Relaxed surfaces of AlMg2Sm3 (P4/mmm)

Miller indices refer to the conventional cell with roughly a = 3.8 Å, c = 11.4 Å. A slab's termination, or an adsorbate's site, needn't be the most stable one. Unless it was free, the lattice is the bulk crystal's, which may come from another functional.

A (001) slab (2 Al, 4 Mg and 6 Sm atoms, net moment 0.1 μB), relaxed in r2SCAN with the first 6 atoms held:
12
Lattice="3.75 0 0 0 3.75 0 0 0 36.7412" pbc="T T F"
Mg 0 0 13.357
Sm 1.875 1.875 15.35
Mg 0 0 17.343
Sm 1.875 1.875 19.398
Al 0 0 21.184
Sm 1.875 1.875 22.969
Sm 1.875 1.875 7.808
Al 0 0 9.523
Sm 1.875 1.875 11.342
Mg 0 0 24.995
Sm 1.875 1.875 26.974
Mg 0 0 29.058

A (103) slab (8 Al, 16 Mg and 24 Sm atoms), relaxed in r2SCAN with the first 24 atoms held:
48
Lattice="3.75 0 0 0 32.4168 0 0 0 23.7798" pbc="T T F"
Sm 1.875 5.19 10.43
Sm 1.875 21.398 10.43
Al 0 2.603 10.54
Mg 0 7.971 10.507
Sm 1.875 10.707 10.54
Al 0 18.811 10.54
Mg 0 24.179 10.507
Sm 1.875 26.915 10.54
Mg 0 13.443 10.574
Mg 0 29.652 10.574
Sm 1.875 0.016 10.651
Sm 1.875 16.224 10.651
Sm 1.875 2.587 13.129
Sm 1.875 18.795 13.129
Al 0 0 13.24
Mg 0 5.368 13.206
Sm 1.875 8.104 13.24
Al 0 16.208 13.24
Mg 0 21.576 13.206
Sm 1.875 24.313 13.24
Mg 0 10.84 13.273
Mg 0 27.049 13.273
Sm 1.875 13.622 13.35
Sm 1.875 29.83 13.35
Sm 1.875 7.669 7.732
Sm 1.875 23.878 7.732
Mg 0 10.557 7.791
Mg 0 16.136 7.85
Mg 0 26.765 7.791
Mg 0 32.344 7.85
Al 0 5.258 7.859
Sm 1.875 13.409 7.917
Al 0 21.466 7.859
Sm 1.875 29.617 7.917
Sm 1.875 2.74 7.968
Sm 1.875 18.949 7.968
Sm 1.875 16.071 15.812
Sm 1.875 32.279 15.812
Mg 0 2.675 15.93
Sm 1.875 5.402 15.863
Al 0 13.554 15.921
Mg 0 18.884 15.93
Sm 1.875 21.611 15.863
Al 0 29.762 15.921
Mg 0 8.254 15.989
Sm 1.875 11.142 16.048
Mg 0 24.463 15.989
Sm 1.875 27.35 16.048

A (100) slab (6 Al, 12 Mg and 18 Sm atoms), relaxed in r2SCAN with the first 12 atoms held:
36
Lattice="3.75 0 0 0 23.3367 0 0 0 24.8349" pbc="T T F"
Al 0 0 11.48
Mg 0 3.841 11.48
Mg 0 7.827 11.48
Al 0 11.668 11.48
Mg 0 15.509 11.48
Mg 0 19.496 11.48
Sm 1.875 1.786 13.355
Sm 1.875 5.834 13.355
Sm 1.875 9.883 13.355
Sm 1.875 13.454 13.355
Sm 1.875 17.503 13.355
Sm 1.875 21.551 13.355
Mg 0 3.629 7.608
Mg 0 8.039 7.608
Mg 0 15.298 7.608
Mg 0 19.707 7.608
Al 0 0 8.022
Al 0 11.668 8.022
Sm 1.875 5.834 9.518
Sm 1.875 17.503 9.518
Sm 1.875 1.844 9.657
Sm 1.875 9.825 9.657
Sm 1.875 13.512 9.657
Sm 1.875 21.493 9.657
Mg 0 3.87 15.19
Mg 0 7.798 15.19
Mg 0 15.539 15.19
Mg 0 19.466 15.19
Al 0 0 15.32
Al 0 11.668 15.32
Sm 1.875 1.853 16.978
Sm 1.875 5.834 17.022
Sm 1.875 9.815 16.978
Sm 1.875 13.522 16.978
Sm 1.875 17.503 17.022
Sm 1.875 21.483 16.978

A (110) slab (8 Al, 16 Mg and 24 Sm atoms), relaxed in r2SCAN:
48
Lattice="5.3033 0 0 0 23.3367 0 0 0 23.4149" pbc="T T F"
Al 2.652 0 7.727
Al 2.652 11.668 7.727
Sm 0 1.701 7.798
Mg 2.652 3.782 7.784
Sm 0 5.834 7.751
Mg 2.652 7.887 7.784
Sm 0 9.967 7.798
Sm 0 13.37 7.798
Mg 2.652 15.45 7.784
Sm 0 17.503 7.751
Mg 2.652 19.555 7.784
Sm 0 21.635 7.798
Mg 0 3.856 10.339
Mg 0 7.812 10.339
Mg 0 15.525 10.339
Mg 0 19.48 10.339
Al 0 0 10.414
Sm 2.652 1.828 10.433
Sm 2.652 5.834 10.399
Sm 2.652 9.841 10.433
Al 0 11.668 10.414
Sm 2.652 13.496 10.433
Sm 2.652 17.503 10.399
Sm 2.652 21.509 10.433
Al 2.652 0 13.001
Sm 0 1.828 12.982
Sm 0 5.834 13.016
Sm 0 9.841 12.982
Al 2.652 11.668 13.001
Sm 0 13.496 12.982
Sm 0 17.503 13.016
Sm 0 21.509 12.982
Mg 2.652 3.856 13.076
Mg 2.652 7.812 13.076
Mg 2.652 15.525 13.076
Mg 2.652 19.48 13.076
Sm 2.652 1.701 15.617
Mg 0 3.782 15.631
Mg 0 7.887 15.631
Sm 2.652 9.967 15.617
Sm 2.652 13.37 15.617
Mg 0 15.45 15.631
Mg 0 19.555 15.631
Sm 2.652 21.635 15.617
Al 0 0 15.688
Sm 2.652 5.834 15.664
Al 0 11.668 15.688
Sm 2.652 17.503 15.664
